Relaxed structures from a DFT study of Al(tBu)3 adsorbed on bare Cu(111)

They can include metastable forms and reference structures, such as a clean host or a free molecule. Learned potentials proposed many of the starting structures, and made any amorphous part.

A slab (AlC12Cu108H27), relaxed in r2SCAN+rVV10 with the first 54 atoms held:
148
Lattice="13.0813 0 0 -6.5407 11.3288 0 0 0 30" pbc="T T F"
Cu 2.907 0 5
Cu 7.267 0 5
Cu 11.628 0 5
Cu 0.727 1.259 5
Cu 5.087 1.259 5
Cu 9.448 1.259 5
Cu -1.454 2.518 5
Cu 2.907 2.518 5
Cu 7.267 2.518 5
Cu 0.727 3.776 5
Cu 5.087 3.776 5
Cu 9.448 3.776 5
Cu -1.454 5.035 5
Cu 2.907 5.035 5
Cu 7.267 5.035 5
Cu -3.634 6.294 5
Cu 0.727 6.294 5
Cu 5.087 6.294 5
Cu -1.454 7.553 5
Cu 2.907 7.553 5
Cu 7.267 7.553 5
Cu -3.634 8.811 5
Cu 0.727 8.811 5
Cu 5.087 8.811 5
Cu -5.814 10.07 5
Cu -1.454 10.07 5
Cu 2.907 10.07 5
Cu 1.454 0 7.056
Cu 5.814 0 7.056
Cu 10.174 0 7.056
Cu -0.727 1.259 7.056
Cu 3.634 1.259 7.056
Cu 7.994 1.259 7.056
Cu 1.454 2.518 7.056
Cu 5.814 2.518 7.056
Cu 10.174 2.518 7.056
Cu -0.727 3.776 7.056
Cu 3.634 3.776 7.056
Cu 7.994 3.776 7.056
Cu -2.907 5.035 7.056
Cu 1.454 5.035 7.056
Cu 5.814 5.035 7.056
Cu -0.727 6.294 7.056
Cu 3.634 6.294 7.056
Cu 7.994 6.294 7.056
Cu -2.907 7.553 7.056
Cu 1.454 7.553 7.056
Cu 5.814 7.553 7.056
Cu -5.087 8.811 7.056
Cu -0.727 8.811 7.056
Cu 3.634 8.811 7.056
Cu -2.907 10.07 7.056
Cu 1.454 10.07 7.056
Cu 5.814 10.07 7.056
Cu 2.171 1.247 9.104
Cu 6.533 1.243 9.096
Cu 10.896 1.25 9.106
Cu -0.006 2.502 9.101
Cu 4.354 2.505 9.099
Cu 8.715 2.505 9.104
Cu 2.167 3.763 9.106
Cu 6.533 3.763 9.098
Cu 10.891 3.762 9.101
Cu -0.007 5.024 9.101
Cu 4.354 5.022 9.098
Cu 8.714 5.02 9.102
Cu -2.185 6.276 9.105
Cu 2.171 6.28 9.102
Cu 6.532 6.283 9.096
Cu -0.008 7.537 9.104
Cu 4.355 7.539 9.096
Cu 8.713 7.541 9.097
Cu -2.189 8.798 9.099
Cu 2.173 8.798 9.097
Cu 6.531 8.796 9.096
Cu -4.368 10.057 9.097
Cu -0.009 10.058 9.096
Cu 4.352 10.056 9.097
Cu -2.186 11.316 9.096
Cu 2.173 11.314 9.098
Cu 6.534 11.317 9.102
Cu 0.714 1.236 11.139
Cu 5.075 1.237 11.138
Cu 9.438 1.231 11.133
Cu 2.902 2.503 11.133
Cu 7.246 2.493 11.127
Cu 5.078 3.757 11.14
Cu 9.435 3.76 11.139
Cu 2.903 5.013 11.131
Cu 7.246 5.021 11.128
Cu 0.719 6.274 11.139
Cu 5.075 6.276 11.14
Cu 9.434 6.281 11.13
Cu -1.472 7.536 11.134
Cu 2.905 7.539 11.128
Cu 7.255 7.531 11.139
Cu -3.647 8.792 11.14
Cu 0.718 8.802 11.127
Cu 5.078 8.792 11.139
Cu 2.896 10.048 11.14
Cu 7.256 10.039 11.127
Cu -1.463 10.05 11.139
Cu -3.636 11.302 11.127
Cu 0.715 11.31 11.139
Cu 5.071 11.304 11.131
Cu 11.623 2.506 11.155
Cu 0.705 3.757 11.154
Cu -1.46 5.006 11.154
H 1.016 1.3 13.126
H 9.363 3.446 13.124
H 0.502 6.478 13.129
H 10.455 1.274 13.718
H 2.348 3.331 13.716
H -1.926 6.613 13.717
H -0.25 0.637 14.176
C 0.726 1.127 14.181
C 9.349 3.777 14.181
H 9.405 4.867 14.185
H 1.709 5.723 14.186
C 0.795 6.319 14.185
H 1.466 0.41 14.57
H 8.36 3.482 14.564
Al -0.735 3.742 14.565
H 1.037 7.321 14.573
C 10.294 1.576 14.762
C 2.166 3.04 14.76
C -1.585 6.601 14.761
H 9.27 1.274 15.029
H 2.936 2.299 15.025
C 0.77 2.443 14.952
C 10.469 3.085 14.953
C -0.366 5.696 14.955
H -1.336 7.639 15.029
H 10.975 0.989 15.382
H 2.338 3.922 15.381
H -2.435 6.303 15.379
C 0.604 2.092 16.446
C 10.247 3.405 16.447
C 0.02 5.728 16.449
H -0.319 1.542 16.642
H 10.229 4.48 16.641
H 0.96 5.207 16.644
H 1.435 1.448 16.767
H 9.274 3.005 16.767
H 0.159 6.771 16.769
H 0.615 2.973 17.094
H 11.004 2.957 17.096
H -0.747 5.295 17.097

A slab (AlC12Cu108H27), relaxed in r2SCAN+rVV10 with the first 54 atoms held:
148
Lattice="13.0813 0 0 -6.5407 11.3288 0 0 0 30" pbc="T T F"
Cu 2.907 0 5
Cu 7.267 0 5
Cu 11.628 0 5
Cu 0.727 1.259 5
Cu 5.087 1.259 5
Cu 9.448 1.259 5
Cu -1.454 2.518 5
Cu 2.907 2.518 5
Cu 7.267 2.518 5
Cu 0.727 3.776 5
Cu 5.087 3.776 5
Cu 9.448 3.776 5
Cu -1.454 5.035 5
Cu 2.907 5.035 5
Cu 7.267 5.035 5
Cu -3.634 6.294 5
Cu 0.727 6.294 5
Cu 5.087 6.294 5
Cu -1.454 7.553 5
Cu 2.907 7.553 5
Cu 7.267 7.553 5
Cu -3.634 8.811 5
Cu 0.727 8.811 5
Cu 5.087 8.811 5
Cu -5.814 10.07 5
Cu -1.454 10.07 5
Cu 2.907 10.07 5
Cu 1.454 0 7.056
Cu 5.814 0 7.056
Cu 10.174 0 7.056
Cu -0.727 1.259 7.056
Cu 3.634 1.259 7.056
Cu 7.994 1.259 7.056
Cu 1.454 2.518 7.056
Cu 5.814 2.518 7.056
Cu 10.174 2.518 7.056
Cu -0.727 3.776 7.056
Cu 3.634 3.776 7.056
Cu 7.994 3.776 7.056
Cu -2.907 5.035 7.056
Cu 1.454 5.035 7.056
Cu 5.814 5.035 7.056
Cu -0.727 6.294 7.056
Cu 3.634 6.294 7.056
Cu 7.994 6.294 7.056
Cu -2.907 7.553 7.056
Cu 1.454 7.553 7.056
Cu 5.814 7.553 7.056
Cu -5.087 8.811 7.056
Cu -0.727 8.811 7.056
Cu 3.634 8.811 7.056
Cu -2.907 10.07 7.056
Cu 1.454 10.07 7.056
Cu 5.814 10.07 7.056
Cu 2.171 1.247 9.102
Cu 6.534 1.243 9.095
Cu 10.897 1.251 9.105
Cu -0.005 2.503 9.101
Cu 4.355 2.505 9.098
Cu 8.715 2.505 9.103
Cu 2.166 3.764 9.105
Cu 6.534 3.764 9.097
Cu 10.892 3.762 9.102
Cu -0.007 5.025 9.101
Cu 4.354 5.022 9.098
Cu 8.714 5.02 9.102
Cu -2.185 6.275 9.105
Cu 2.171 6.281 9.103
Cu 6.532 6.283 9.096
Cu -0.008 7.538 9.103
Cu 4.356 7.539 9.096
Cu 8.713 7.541 9.097
Cu -2.189 8.799 9.098
Cu 2.173 8.798 9.097
Cu 6.531 8.796 9.096
Cu -4.369 10.057 9.097
Cu -0.009 10.058 9.096
Cu 4.352 10.056 9.097
Cu -2.185 11.317 9.095
Cu 2.173 11.314 9.098
Cu 6.534 11.317 9.103
Cu 0.715 1.237 11.14
Cu 5.076 1.237 11.137
Cu 9.438 1.23 11.129
Cu 2.904 2.504 11.127
Cu 7.246 2.494 11.126
Cu 5.079 3.758 11.14
Cu 9.435 3.76 11.139
Cu 2.902 5.015 11.132
Cu 7.248 5.021 11.129
Cu 0.719 6.274 11.14
Cu 5.075 6.276 11.139
Cu 9.434 6.28 11.131
Cu -1.474 7.537 11.13
Cu 2.906 7.539 11.128
Cu 7.255 7.531 11.139
Cu -3.647 8.792 11.14
Cu 0.719 8.804 11.125
Cu 5.078 8.792 11.139
Cu 2.897 10.049 11.139
Cu 7.256 10.04 11.128
Cu -1.462 10.05 11.139
Cu -3.635 11.301 11.125
Cu 0.715 11.311 11.138
Cu 5.073 11.304 11.133
Cu 11.625 2.506 11.155
Cu 0.704 3.76 11.155
Cu -1.46 5.005 11.155
H 1.172 1.4 13.095
H 9.418 3.346 13.112
H 0.421 6.571 13.105
H 10.62 1.22 13.689
H 2.415 3.498 13.676
H -2.006 6.583 13.709
H 1.671 5.864 14.148
H -0.045 0.675 14.166
C 0.902 1.217 14.155
C 9.401 3.671 14.171
H 9.406 4.763 14.179
C 0.729 6.416 14.158
H 1.686 0.546 14.539
Al -0.679 3.767 14.524
H 8.431 3.329 14.563
H 0.927 7.425 14.551
C 10.452 1.514 14.735
C 2.249 3.203 14.722
C -1.656 6.583 14.751
C 0.884 2.538 14.919
C 10.559 3.029 14.927
C -0.395 5.733 14.93
H 9.445 1.164 15.008
H 3.057 2.504 14.988
H -1.453 7.63 15.021
H 11.164 0.959 15.349
H 2.377 4.095 15.338
H -2.486 6.244 15.375
C 0.739 2.184 16.414
C 10.338 3.335 16.424
C -0.001 5.774 16.421
H -0.155 1.588 16.612
H 10.273 4.407 16.621
H 0.965 5.298 16.606
H 1.602 1.583 16.734
H 0.09 6.821 16.748
H 9.388 2.889 16.753
H 11.123 2.922 17.064
H 0.706 3.066 17.06
H -0.741 5.3 17.072

A slab (AlC12Cu108H27), relaxed in r2SCAN+rVV10 with the first 54 atoms held:
148
Lattice="13.0813 0 0 -6.5407 11.3288 0 0 0 30" pbc="T T F"
Cu 2.907 0 5
Cu 7.267 0 5
Cu 11.628 0 5
Cu 0.727 1.259 5
Cu 5.087 1.259 5
Cu 9.448 1.259 5
Cu -1.454 2.518 5
Cu 2.907 2.518 5
Cu 7.267 2.518 5
Cu 0.727 3.776 5
Cu 5.087 3.776 5
Cu 9.448 3.776 5
Cu -1.454 5.035 5
Cu 2.907 5.035 5
Cu 7.267 5.035 5
Cu -3.634 6.294 5
Cu 0.727 6.294 5
Cu 5.087 6.294 5
Cu -1.454 7.553 5
Cu 2.907 7.553 5
Cu 7.267 7.553 5
Cu -3.634 8.811 5
Cu 0.727 8.811 5
Cu 5.087 8.811 5
Cu -5.814 10.07 5
Cu -1.454 10.07 5
Cu 2.907 10.07 5
Cu 1.454 0 7.056
Cu 5.814 0 7.056
Cu 10.174 0 7.056
Cu -0.727 1.259 7.056
Cu 3.634 1.259 7.056
Cu 7.994 1.259 7.056
Cu 1.454 2.518 7.056
Cu 5.814 2.518 7.056
Cu 10.174 2.518 7.056
Cu -0.727 3.776 7.056
Cu 3.634 3.776 7.056
Cu 7.994 3.776 7.056
Cu -2.907 5.035 7.056
Cu 1.454 5.035 7.056
Cu 5.814 5.035 7.056
Cu -0.727 6.294 7.056
Cu 3.634 6.294 7.056
Cu 7.994 6.294 7.056
Cu -2.907 7.553 7.056
Cu 1.454 7.553 7.056
Cu 5.814 7.553 7.056
Cu -5.087 8.811 7.056
Cu -0.727 8.811 7.056
Cu 3.634 8.811 7.056
Cu -2.907 10.07 7.056
Cu 1.454 10.07 7.056
Cu 5.814 10.07 7.056
Cu 2.171 1.248 9.095
Cu 6.532 1.242 9.095
Cu 10.895 1.248 9.1
Cu -0.007 2.507 9.104
Cu 4.355 2.505 9.096
Cu 8.716 2.507 9.103
Cu 2.168 3.765 9.102
Cu 6.534 3.763 9.096
Cu 10.894 3.766 9.109
Cu -0.01 5.022 9.109
Cu 4.355 5.023 9.095
Cu 8.713 5.019 9.103
Cu -2.187 6.28 9.108
Cu 2.169 6.282 9.101
Cu 6.532 6.284 9.095
Cu -0.011 7.541 9.104
Cu 4.353 7.54 9.099
Cu 8.714 7.536 9.1
Cu -2.187 8.795 9.103
Cu 2.175 8.798 9.096
Cu 6.532 8.799 9.099
Cu -4.371 10.06 9.096
Cu -0.008 10.056 9.095
Cu 4.352 10.056 9.099
Cu -2.19 11.318 9.095
Cu 2.171 11.313 9.095
Cu 6.531 11.314 9.096
Cu 0.717 1.23 11.129
Cu 5.075 1.24 11.141
Cu 9.435 1.227 11.123
Cu 2.904 2.49 11.123
Cu 7.243 2.494 11.121
Cu 11.618 2.497 11.142
Cu 0.71 3.757 11.144
Cu 5.074 3.757 11.137
Cu 9.438 3.761 11.145
Cu 2.906 5.021 11.122
Cu 7.244 5.02 11.127
Cu 0.714 6.28 11.143
Cu 5.075 6.278 11.141
Cu 9.432 6.273 11.142
Cu -1.464 7.529 11.147
Cu 2.897 7.538 11.136
Cu 7.25 7.534 11.135
Cu -3.658 8.8 11.121
Cu 0.722 8.8 11.129
Cu 5.075 8.792 11.141
Cu 2.897 10.05 11.14
Cu 7.252 10.05 11.141
Cu -1.462 10.065 11.121
Cu -3.646 11.31 11.136
Cu 0.716 11.31 11.137
Cu 5.077 11.306 11.137
Cu -1.468 5.019 11.184
H 9.216 3.231 13.11
H 1.228 4.015 13.104
H -1.982 8.02 13.095
H 11.353 2.018 13.693
H 1.206 6.475 13.681
H 8.966 6.787 13.684
H 0.604 2.776 14.207
C 9.029 3.465 14.177
C 1.122 3.736 14.17
H 8.457 4.394 14.209
C -1.699 8.078 14.164
H -0.609 8.115 14.21
H 8.381 2.651 14.538
H 2.152 3.583 14.529
H -2.089 9.048 14.512
Al -1.544 5.094 14.558
C 11.044 2.162 14.738
C 1.242 6.134 14.726
C -3.836 6.988 14.728
C 10.344 3.506 14.948
C 0.43 4.855 14.94
C -2.322 6.923 14.941
H 10.364 1.332 14.984
H 2.302 5.961 14.967
H -4.215 7.994 14.969
H -1.148 2.047 15.361
H 8.7 6.279 15.355
H 0.898 6.962 15.351
C 9.985 3.632 16.443
C 0.502 4.485 16.436
C -2.036 7.178 16.435
H 0.046 3.514 16.643
H 9.373 4.514 16.647
H -0.966 7.268 16.64
H 1.555 4.418 16.749
H -2.503 8.124 16.744
H 9.4 2.756 16.757
H 10.866 3.676 17.09
H 0.024 5.226 17.082
H -2.438 6.396 17.085

A slab (AlC12Cu108H27), relaxed in r2SCAN+rVV10 with the first 54 atoms held:
148
Lattice="13.0813 0 0 -6.5407 11.3288 0 0 0 30" pbc="T T F"
Cu 2.907 0 5
Cu 7.267 0 5
Cu 11.628 0 5
Cu 0.727 1.259 5
Cu 5.087 1.259 5
Cu 9.448 1.259 5
Cu -1.454 2.518 5
Cu 2.907 2.518 5
Cu 7.267 2.518 5
Cu 0.727 3.776 5
Cu 5.087 3.776 5
Cu 9.448 3.776 5
Cu -1.454 5.035 5
Cu 2.907 5.035 5
Cu 7.267 5.035 5
Cu -3.634 6.294 5
Cu 0.727 6.294 5
Cu 5.087 6.294 5
Cu -1.454 7.553 5
Cu 2.907 7.553 5
Cu 7.267 7.553 5
Cu -3.634 8.811 5
Cu 0.727 8.811 5
Cu 5.087 8.811 5
Cu -5.814 10.07 5
Cu -1.454 10.07 5
Cu 2.907 10.07 5
Cu 1.454 0 7.056
Cu 5.814 0 7.056
Cu 10.174 0 7.056
Cu -0.727 1.259 7.056
Cu 3.634 1.259 7.056
Cu 7.994 1.259 7.056
Cu 1.454 2.518 7.056
Cu 5.814 2.518 7.056
Cu 10.174 2.518 7.056
Cu -0.727 3.776 7.056
Cu 3.634 3.776 7.056
Cu 7.994 3.776 7.056
Cu -2.907 5.035 7.056
Cu 1.454 5.035 7.056
Cu 5.814 5.035 7.056
Cu -0.727 6.294 7.056
Cu 3.634 6.294 7.056
Cu 7.994 6.294 7.056
Cu -2.907 7.553 7.056
Cu 1.454 7.553 7.056
Cu 5.814 7.553 7.056
Cu -5.087 8.811 7.056
Cu -0.727 8.811 7.056
Cu 3.634 8.811 7.056
Cu -2.907 10.07 7.056
Cu 1.454 10.07 7.056
Cu 5.814 10.07 7.056
Cu 2.172 1.247 9.095
Cu 6.532 1.242 9.095
Cu 10.896 1.248 9.101
Cu -0.006 2.507 9.104
Cu 4.356 2.505 9.096
Cu 8.716 2.507 9.103
Cu 2.169 3.764 9.103
Cu 6.534 3.763 9.096
Cu 10.894 3.765 9.109
Cu -0.01 5.021 9.109
Cu 4.356 5.023 9.096
Cu 8.714 5.019 9.104
Cu -2.186 6.279 9.109
Cu 2.169 6.282 9.101
Cu 6.532 6.283 9.096
Cu -0.01 7.54 9.104
Cu 4.353 7.54 9.1
Cu 8.715 7.536 9.101
Cu -2.187 8.794 9.103
Cu 2.175 8.798 9.096
Cu 6.532 8.799 9.099
Cu -4.37 10.059 9.096
Cu -0.008 10.056 9.095
Cu 4.352 10.056 9.099
Cu -2.19 11.318 9.096
Cu 2.172 11.313 9.095
Cu 6.531 11.314 9.096
Cu 0.718 1.229 11.129
Cu 5.076 1.239 11.141
Cu 9.436 1.226 11.122
Cu 2.906 2.489 11.122
Cu 7.244 2.494 11.122
Cu 11.621 2.496 11.143
Cu 0.711 3.757 11.146
Cu 5.075 3.757 11.137
Cu 9.439 3.76 11.147
Cu 2.907 5.021 11.122
Cu 7.246 5.018 11.129
Cu 0.715 6.279 11.144
Cu 5.076 6.277 11.14
Cu 9.432 6.272 11.143
Cu -1.463 7.529 11.148
Cu 2.898 7.537 11.136
Cu 7.251 7.533 11.136
Cu -3.656 8.799 11.122
Cu 0.723 8.799 11.129
Cu 5.076 8.792 11.141
Cu 2.898 10.049 11.14
Cu 7.253 10.049 11.141
Cu -1.461 10.063 11.122
Cu -3.645 11.308 11.136
Cu 0.717 11.309 11.137
Cu 5.078 11.305 11.136
Cu -1.465 5.015 11.187
H 9.314 3.133 13.105
H 1.315 3.962 13.104
H -1.948 7.952 13.102
H 11.469 1.942 13.685
H 1.269 6.426 13.679
H 9.025 6.68 13.681
H 0.708 2.72 14.212
C 9.123 3.36 14.172
C 1.214 3.686 14.172
H 8.54 4.282 14.209
C -1.656 8.003 14.169
H -0.566 8.047 14.207
H 8.485 2.538 14.531
H 2.245 3.546 14.531
H -2.048 8.967 14.529
Al -1.467 5.017 14.553
C 11.154 2.079 14.731
C 1.308 6.087 14.725
C -3.781 6.885 14.727
C 10.438 3.415 14.942
C 0.509 4.799 14.939
C -2.267 6.837 14.939
H 10.483 1.241 14.972
H 2.37 5.924 14.966
H -4.171 7.886 14.966
H 0.956 6.911 15.35
H -1.038 1.974 15.356
H 8.764 6.169 15.353
C 10.079 3.535 16.438
C 0.584 4.432 16.436
C -1.984 7.088 16.435
H 0.14 3.456 16.643
H 9.455 4.408 16.643
H -0.917 7.193 16.641
H 1.637 4.378 16.75
H -2.465 8.026 16.748
H 9.506 2.65 16.752
H 10.959 3.59 17.084
H 0.096 5.168 17.08
H -2.376 6.298 17.081

A slab (AlC12Cu108H27), relaxed in rev-vdW-DF2 with the first 54 atoms held:
148
Lattice="13.2553 0 0 -6.6277 11.4794 0 0 0 30.399" pbc="T T F"
Cu 2.946 0 5.066
Cu 7.364 0 5.066
Cu 11.783 0 5.066
Cu 0.737 1.276 5.066
Cu 5.155 1.276 5.066
Cu 9.574 1.276 5.066
Cu -1.473 2.551 5.066
Cu 2.946 2.551 5.066
Cu 7.364 2.551 5.066
Cu 0.737 3.826 5.066
Cu 5.155 3.826 5.066
Cu 9.574 3.826 5.066
Cu -1.473 5.102 5.066
Cu 2.946 5.102 5.066
Cu 7.364 5.102 5.066
Cu -3.682 6.378 5.066
Cu 0.737 6.378 5.066
Cu 5.155 6.378 5.066
Cu -1.473 7.654 5.066
Cu 2.946 7.654 5.066
Cu 7.364 7.654 5.066
Cu -3.682 8.928 5.066
Cu 0.737 8.928 5.066
Cu 5.155 8.928 5.066
Cu -5.891 10.204 5.066
Cu -1.473 10.204 5.066
Cu 2.946 10.204 5.066
Cu 1.473 0 7.15
Cu 5.891 0 7.15
Cu 10.309 0 7.15
Cu -0.737 1.276 7.15
Cu 3.682 1.276 7.15
Cu 8.1 1.276 7.15
Cu 1.473 2.551 7.15
Cu 5.891 2.551 7.15
Cu 10.309 2.551 7.15
Cu -0.737 3.826 7.15
Cu 3.682 3.826 7.15
Cu 8.1 3.826 7.15
Cu -2.946 5.102 7.15
Cu 1.473 5.102 7.15
Cu 5.891 5.102 7.15
Cu -0.737 6.378 7.15
Cu 3.682 6.378 7.15
Cu 8.1 6.378 7.15
Cu -2.946 7.654 7.15
Cu 1.473 7.654 7.15
Cu 5.891 7.654 7.15
Cu -5.155 8.928 7.15
Cu -0.737 8.928 7.15
Cu 3.682 8.928 7.15
Cu -2.946 10.204 7.15
Cu 1.473 10.204 7.15
Cu 5.891 10.204 7.15
Cu 2.199 1.258 9.222
Cu 6.618 1.256 9.217
Cu 11.037 1.26 9.221
Cu -0.009 2.531 9.217
Cu 4.411 2.534 9.219
Cu 8.828 2.533 9.222
Cu 2.197 3.809 9.221
Cu 6.618 3.809 9.218
Cu 11.035 3.808 9.217
Cu -0.008 5.086 9.216
Cu 4.411 5.084 9.217
Cu 8.828 5.084 9.22
Cu -2.218 6.358 9.221
Cu 2.199 6.36 9.22
Cu 6.618 6.361 9.217
Cu -0.01 7.635 9.222
Cu 4.411 7.635 9.217
Cu 8.826 7.637 9.217
Cu -2.22 8.912 9.219
Cu 2.2 8.911 9.217
Cu 6.616 8.909 9.216
Cu -4.428 10.186 9.217
Cu -0.011 10.187 9.217
Cu 4.407 10.184 9.217
Cu -2.217 11.462 9.217
Cu 2.199 11.46 9.218
Cu 6.618 11.462 9.22
Cu 0.722 1.248 11.285
Cu 5.14 1.247 11.289
Cu 9.559 1.243 11.284
Cu 2.935 2.528 11.284
Cu 7.344 2.521 11.282
Cu 11.772 2.528 11.291
Cu 0.715 3.799 11.292
Cu 5.142 3.799 11.291
Cu 9.559 3.8 11.285
Cu -1.484 5.07 11.289
Cu 2.937 5.072 11.28
Cu 7.344 5.078 11.282
Cu 0.723 6.35 11.285
Cu 5.14 6.351 11.29
Cu 9.558 6.356 11.281
Cu -1.492 7.627 11.286
Cu 2.937 7.63 11.28
Cu 7.349 7.624 11.289
Cu -3.697 8.902 11.291
Cu 0.723 8.907 11.282
Cu 5.141 8.901 11.29
Cu -1.486 10.176 11.29
Cu 2.93 10.175 11.29
Cu 7.349 10.169 11.279
Cu -3.69 11.448 11.28
Cu 5.136 11.448 11.281
Cu 0.722 11.453 11.29
H 0.83 1.321 13.415
H 9.754 3.695 13.429
H 0.705 6.264 13.426
H 10.67 1.364 14.024
H 2.391 3.266 14.024
H -1.755 6.627 14.055
C 0.709 1.108 14.5
C 9.639 3.899 14.517
C 0.959 6.249 14.509
H -0.256 0.596 14.621
H 9.678 4.99 14.644
H 1.884 5.665 14.613
H 1.512 0.389 14.762
H 8.617 3.56 14.787
H 1.186 7.3 14.786
Al -0.645 3.749 15.029
C 10.484 1.64 15.079
C 2.244 2.962 15.077
C -1.411 6.644 15.105
H 9.436 1.358 15.306
H 3.012 2.194 15.301
C 0.84 2.393 15.321
C 10.694 3.14 15.326
C -0.213 5.712 15.334
H -1.128 7.691 15.335
H 11.133 1.01 15.707
H 2.466 3.836 15.71
H -2.272 6.394 15.743
C 0.725 2.006 16.814
C 10.428 3.426 16.823
C 0.189 5.792 16.824
H -0.23 1.509 17.047
H 1.099 5.213 17.046
H 1.532 1.293 17.078
H 9.41 3.084 17.093
H 10.478 4.501 17.06
H 0.403 6.845 17.097
H 0.831 2.871 17.488
H 11.13 2.899 17.489
H -0.609 5.443 17.501

A slab (AlC12Cu108H27), relaxed in vdW-DF2 with the first 54 atoms held:
148
Lattice="13.7917 0 0 -6.8958 11.9439 0 0 0 31.629" pbc="T T F"
Cu 3.065 0 5.271
Cu 7.662 0 5.271
Cu 12.259 0 5.271
Cu 0.766 1.327 5.271
Cu 5.363 1.327 5.271
Cu 9.961 1.327 5.271
Cu -1.533 2.655 5.271
Cu 3.065 2.655 5.271
Cu 7.662 2.655 5.271
Cu 0.767 3.981 5.271
Cu 5.363 3.981 5.271
Cu 9.961 3.981 5.271
Cu -1.533 5.308 5.271
Cu 3.065 5.308 5.271
Cu 7.662 5.308 5.271
Cu -3.831 6.636 5.271
Cu 0.766 6.636 5.271
Cu 5.363 6.636 5.271
Cu -1.533 7.963 5.271
Cu 3.065 7.963 5.271
Cu 7.662 7.963 5.271
Cu -3.831 9.289 5.271
Cu 0.767 9.289 5.271
Cu 5.363 9.289 5.271
Cu -6.13 10.617 5.271
Cu -1.533 10.617 5.271
Cu 3.065 10.617 5.271
Cu 1.533 0 7.439
Cu 6.13 0 7.439
Cu 10.726 0 7.439
Cu -0.766 1.327 7.439
Cu 3.831 1.327 7.439
Cu 8.428 1.327 7.439
Cu 1.533 2.655 7.439
Cu 6.13 2.655 7.439
Cu 10.726 2.655 7.439
Cu -0.766 3.981 7.439
Cu 3.831 3.981 7.439
Cu 8.428 3.981 7.439
Cu -3.065 5.308 7.439
Cu 1.533 5.308 7.439
Cu 6.13 5.308 7.439
Cu -0.767 6.636 7.439
Cu 3.831 6.636 7.439
Cu 8.428 6.636 7.439
Cu -3.065 7.963 7.439
Cu 1.533 7.963 7.439
Cu 6.13 7.963 7.439
Cu -5.363 9.289 7.439
Cu -0.767 9.289 7.439
Cu 3.831 9.289 7.439
Cu -3.065 10.617 7.439
Cu 1.533 10.617 7.439
Cu 6.13 10.617 7.439
Cu 2.284 1.299 9.592
Cu 6.879 1.297 9.59
Cu 11.475 1.298 9.588
Cu -0.016 2.624 9.582
Cu 4.583 2.626 9.591
Cu 9.177 2.624 9.592
Cu 2.283 3.952 9.589
Cu 6.879 3.952 9.59
Cu 11.474 3.953 9.582
Cu -0.015 5.281 9.583
Cu 4.584 5.279 9.589
Cu 9.177 5.28 9.59
Cu -2.315 6.608 9.588
Cu 2.283 6.607 9.59
Cu 6.879 6.609 9.589
Cu -0.017 7.935 9.591
Cu 4.581 7.933 9.59
Cu 9.177 7.937 9.588
Cu -2.316 9.263 9.59
Cu 2.282 9.261 9.59
Cu 6.878 9.26 9.589
Cu -4.613 10.589 9.59
Cu -0.017 10.589 9.59
Cu 4.578 10.585 9.587
Cu -2.314 11.916 9.59
Cu 2.281 11.914 9.59
Cu 6.879 11.914 9.589
Cu 0.741 1.286 11.741
Cu 7.635 2.609 11.748
Cu 12.235 2.617 11.74
Cu 0.738 3.936 11.74
Cu 9.938 3.939 11.741
Cu -1.555 5.262 11.741
Cu 3.045 5.264 11.744
Cu 7.634 5.268 11.745
Cu 0.74 6.592 11.742
Cu 9.936 6.599 11.742
Cu 3.042 7.921 11.748
Cu 7.638 10.57 11.745
Cu -3.853 11.901 11.749
Cu 5.333 11.898 11.739
Cu 5.338 1.284 11.753
Cu 9.938 1.281 11.752
Cu 3.041 2.614 11.752
Cu 5.339 3.938 11.754
Cu 5.338 6.593 11.752
Cu -1.56 7.92 11.75
Cu 7.637 7.92 11.752
Cu -3.856 9.248 11.754
Cu 0.741 9.248 11.75
Cu 5.339 9.247 11.752
Cu -1.556 10.574 11.753
Cu 3.039 10.573 11.754
Cu 0.742 11.901 11.753
H 0.313 1.39 14.246
H 10.131 4.089 14.238
H 0.646 6.185 14.262
H 10.766 1.649 14.888
H 2.092 3.165 14.933
H -1.779 6.835 14.937
C 0.22 1.139 15.311
C 9.959 4.282 15.305
C 0.908 6.212 15.328
H 0.97 0.36 15.518
H 13.026 0.693 15.455
H 8.906 4.028 15.506
H 10.073 5.356 15.464
H 1.779 5.569 15.465
H 1.22 7.244 15.551
C 10.566 1.935 15.927
C 1.93 2.843 15.968
Al -0.907 3.872 15.984
C -1.423 6.849 15.974
H 9.498 1.749 16.114
H 2.628 2.015 16.162
C 0.469 2.378 16.209
C 10.9 3.428 16.193
C -0.297 5.809 16.217
H -1.048 7.865 16.173
H 11.13 1.258 16.574
H 2.22 3.668 16.623
H -2.287 6.692 16.625
C 0.339 1.929 17.699
C 10.57 3.74 17.687
C 0.146 5.914 17.711
H 1.071 1.138 17.919
H -0.651 1.524 17.925
H 9.515 3.51 17.896
H 10.723 4.795 17.934
H 0.987 5.253 17.943
H 0.472 6.941 17.936
H 0.535 2.748 18.401
H 11.171 3.142 18.381
H -0.668 5.678 18.406

The free adsorbate (AlC12H27), relaxed in rev-vdW-DF2:
40
AlC12H27
Al -0.119 -0.187 0.004
C -1.064 0.418 2.792
C -1.317 0.761 1.319
C -1.012 2.26 1.116
C -2.806 0.515 1.026
H -0.023 0.595 3.1
H -1.705 1.05 3.44
H -1.309 -0.631 3.023
H -1.206 2.599 0.086
H -1.654 2.871 1.782
H 0.033 2.512 1.363
H -3.431 1.11 1.721
H -3.086 -0.542 1.17
H -3.093 0.803 0.006
C -0.233 -1.199 -2.774
C -0.386 0.104 -1.973
C 0.743 1.074 -2.382
C -1.726 0.741 -2.361
H -1.024 -1.928 -2.534
H -0.311 -0.986 -3.859
H 0.736 -1.689 -2.61
H 0.658 2.052 -1.878
H 1.747 0.673 -2.171
H 0.697 1.27 -3.472
H -1.744 0.942 -3.451
H -2.579 0.08 -2.142
H -1.906 1.701 -1.854
C 2.435 0.065 1.2
C 1.562 -1.086 0.658
C 2.364 -1.828 -0.418
C 1.281 -2.074 1.802
H 1.944 0.628 2.01
H 2.717 0.784 0.412
H 3.38 -0.34 1.617
H 1.819 -2.697 -0.818
H 3.31 -2.21 0.016
H 2.638 -1.183 -1.267
H 2.234 -2.49 2.184
H 0.67 -2.93 1.468
H 0.767 -1.607 2.653
